Relaxed structures: Si0.0625Ge0.90625Sn0.03125/Si on Si0.75Ge0.25(110)

Each layer is strained to the substrate's lattice, and an alloy is one quasirandom cell.

Bulk Si0.0625Ge0.90625Sn0.03125, strained in its (110) plane (29 Ge, 2 Si and 1 Sn atoms), relaxed in r2SCAN+rVV10:
32
Lattice="7.7584 0 0 0 10.972 0 0 0 8.1485" pbc="T T T"
Ge 3.898 0.041 1.035
Ge 1.936 4.09 1.023
Ge 5.822 4.065 1.037
Ge 3.899 5.483 1.036
Ge 7.739 5.489 1.033
Ge 5.824 9.58 1.021
Ge 7.736 0.067 1.063
Ge 1.932 9.665 1.117
Ge 3.902 1.369 3.06
Si 7.738 1.373 3.06
Ge 1.915 2.732 3.058
Ge 5.846 2.747 3.056
Ge 3.887 6.843 3.06
Ge 7.751 6.845 3.06
Ge 1.94 8.247 3.057
Ge 5.818 8.272 3.084
Ge 7.714 0.044 5.049
Ge 1.934 9.664 4.997
Ge 3.922 0.02 5.076
Ge 1.936 4.085 5.087
Ge 5.822 4.066 5.075
Ge 3.893 5.475 5.075
Ge 7.745 5.481 5.077
Si 5.824 9.589 5.088
Ge 3.882 1.345 7.126
Ge 7.755 1.345 7.126
Ge 1.939 2.757 7.127
Ge 5.819 2.76 7.13
Ge 3.966 6.768 7.125
Ge 7.673 6.765 7.125
Sn 1.936 8.27 7.132
Ge 5.824 8.269 7.099

A superlattice of the two layers (58 Ge, 68 Si and 2 Sn atoms), relaxed in r2SCAN:
128
Lattice="7.7584 0 0 0 10.972 0 0 0 31.5891" pbc="T T T"
Ge 3.878 0.025 0.987
Ge 0.002 0.05 1.027
Ge 1.935 4.081 1.015
Ge 5.823 4.095 0.98
Ge 0.001 5.527 0.997
Ge 3.878 5.517 1.007
Ge 1.934 9.572 0.968
Ge 5.825 9.575 1.014
Ge 3.894 1.352 3.024
Si 7.744 1.356 3.032
Ge 5.846 2.746 2.998
Ge 1.94 8.248 2.997
Ge 1.913 2.728 3.052
Ge 3.887 6.839 3.054
Ge 7.751 6.841 3.051
Ge 5.818 8.275 3.082
Ge 1.934 9.669 4.943
Ge 7.709 0.047 5.033
Ge 5.822 4.042 5.046
Ge 3.926 0.024 5.058
Ge 1.936 4.078 5.081
Ge 3.896 5.465 5.063
Ge 7.74 5.47 5.064
Si 5.823 9.586 5.083
Ge 3.88 1.339 7.117
Ge 7.757 1.338 7.118
Ge 1.938 2.753 7.123
Ge 5.82 2.753 7.115
Ge 3.965 6.763 7.111
Ge 7.672 6.76 7.111
Sn 1.935 8.272 7.09
Ge 5.824 8.265 7.091
Ge 3.897 0.034 9.176
Ge 7.737 0.059 9.203
Ge 1.936 4.086 9.167
Ge 5.822 4.061 9.174
Ge 3.898 5.481 9.174
Ge 7.739 5.488 9.173
Ge 5.823 9.573 9.163
Ge 1.932 9.651 9.247
Ge 3.901 1.361 11.205
Si 7.738 1.365 11.2
Ge 1.914 2.728 11.203
Ge 5.846 2.743 11.201
Ge 3.888 6.835 11.204
Ge 7.75 6.838 11.206
Ge 1.94 8.242 11.2
Ge 5.818 8.268 11.228
Ge 3.922 0.018 13.23
Ge 7.714 0.043 13.192
Ge 1.935 4.076 13.237
Ge 5.824 4.054 13.232
Ge 3.893 5.471 13.222
Ge 7.744 5.482 13.232
Ge 1.933 9.65 13.154
Si 5.824 9.581 13.232
Ge 3.882 1.328 15.297
Ge 7.756 1.327 15.283
Ge 1.939 2.761 15.289
Ge 5.82 2.766 15.307
Ge 3.97 6.752 15.283
Ge 7.668 6.75 15.297
Sn 1.937 8.272 15.313
Ge 5.822 8.28 15.256
Si 3.898 0.01 17.299
Si 7.74 0.009 17.289
Si 1.941 4.129 17.26
Si 5.818 4.097 17.304
Si 3.898 5.448 17.279
Si 7.739 5.444 17.286
Si 5.818 9.612 17.262
Si 1.94 9.701 17.399
Si 3.888 1.395 19.193
Si 7.75 1.395 19.187
Si 1.94 2.742 19.169
Si 5.819 2.74 19.213
Si 0 6.867 19.168
Si 3.88 6.867 19.165
Si 1.94 8.223 19.212
Si 5.819 8.22 19.163
Si 1.94 4.126 21.08
Si 5.819 4.14 21.1
Si 0.003 5.492 21.086
Si 3.876 5.492 21.084
Si 1.94 9.602 21.114
Si 5.819 9.608 21.077
Si 0.003 10.966 21.086
Si 3.877 10.965 21.089
Si -0.001 1.381 22.996
Si 3.88 1.381 22.996
Si 1.94 2.742 22.992
Si 5.819 2.744 22.999
Si 0.001 6.869 22.999
Si 3.878 6.869 22.999
Si 1.94 8.229 23.019
Si 5.819 8.23 22.994
Si -0.001 0.002 24.911
Si 3.88 0.002 24.908
Si 1.94 4.123 24.906
Si 5.819 4.123 24.91
Si -0.001 5.484 24.907
Si 3.88 5.484 24.908
Si 1.94 9.615 24.917
Si 5.819 9.611 24.907
Si 3.88 1.383 26.818
Si 7.758 1.383 26.824
Si 1.94 2.742 26.819
Si 5.819 2.743 26.818
Si 0 6.868 26.817
Si 3.879 6.868 26.819
Si 1.94 8.228 26.818
Si 5.819 8.229 26.82
Si 1.94 4.128 28.728
Si 5.818 4.129 28.722
Si 0 5.48 28.723
Si 3.88 5.483 28.729
Si 1.94 9.616 28.717
Si 5.818 9.613 28.733
Si 0 10.967 28.733
Si 3.88 10.969 28.724
Si 0 1.393 30.629
Si 3.879 1.395 30.617
Si 1.939 2.732 30.624
Si 5.82 2.729 30.611
Si 0.002 6.879 30.614
Si 3.878 6.879 30.625
Si 1.938 8.216 30.599
Si 5.821 8.215 30.631
